Relaxed structures: Mo0.25W0.75Se2 on WSeS

In the stack, the two sheets are strained by up to about 3% to share a cell.

The stack (Mo3S13Se37W22), relaxed in r2SCAN+rVV10:
75
Lattice="11.5638 0 0 -5.7819 10.0145 0 0 0 24.0264" pbc="T T F"
Se 6.672 0.257 6.989
Se 3.558 1.027 6.989
Se 0.445 1.798 6.988
Se 8.895 2.568 6.989
Se 5.782 3.338 6.988
Se 2.669 4.108 6.989
Se -0.445 4.879 6.988
Se 8.006 5.649 6.989
Se 4.893 6.42 6.988
Se 1.78 7.19 6.988
Se -1.334 7.961 6.988
Se -4.447 8.73 6.987
Se 4.003 9.501 6.988
W -0.001 0 8.698
W 8.45 0.77 8.701
W 5.337 1.541 8.702
W 2.223 2.312 8.7
W -0.891 3.082 8.701
W 7.562 3.852 8.702
W 4.448 4.622 8.701
W 1.334 5.392 8.701
W -1.778 6.163 8.701
W 6.673 6.933 8.699
W 3.558 7.702 8.7
W 0.446 8.474 8.701
W -2.668 9.245 8.699
S 6.671 0.256 10.245
S 3.556 1.03 10.241
S 0.441 1.798 10.239
S 8.895 2.566 10.244
S 5.783 3.339 10.246
S 2.667 4.109 10.244
S -0.445 4.879 10.244
S 8.01 5.651 10.242
S 4.895 6.418 10.239
S 1.78 7.188 10.243
S -1.333 7.963 10.242
S -4.447 8.732 10.234
S 4.002 9.497 10.237
Se 4.167 0.168 13.71
Se 9.946 0.174 13.709
Se 1.279 1.841 13.708
Se 7.056 1.839 13.703
Se -1.616 3.509 13.708
Se 4.164 3.508 13.704
Se 1.275 5.177 13.703
Se 7.053 5.176 13.706
Se -1.62 6.843 13.705
Se 4.161 6.849 13.712
Se -4.508 8.512 13.712
Se 1.274 8.519 13.704
Mo 0.311 0.171 15.363
W 6.099 0.17 15.361
W 3.198 1.845 15.362
W 8.978 1.834 15.361
W 0.317 3.509 15.361
Mo 6.092 3.508 15.362
W -2.586 5.183 15.361
W 3.196 5.171 15.361
Mo 0.31 6.846 15.361
W 6.097 6.845 15.362
W -2.585 8.508 15.362
W 3.196 8.522 15.362
Se 4.165 0.17 17.013
Se 9.945 0.17 17.017
Se 1.274 1.84 17.017
Se 7.056 1.838 17.017
Se -1.617 3.508 17.013
Se 4.163 3.508 17.016
Se 1.274 5.176 17.016
Se 7.056 5.179 17.017
Se -1.619 6.846 17.016
Se 4.165 6.846 17.013
Se -4.508 8.514 17.017
Se 1.274 8.517 17.017
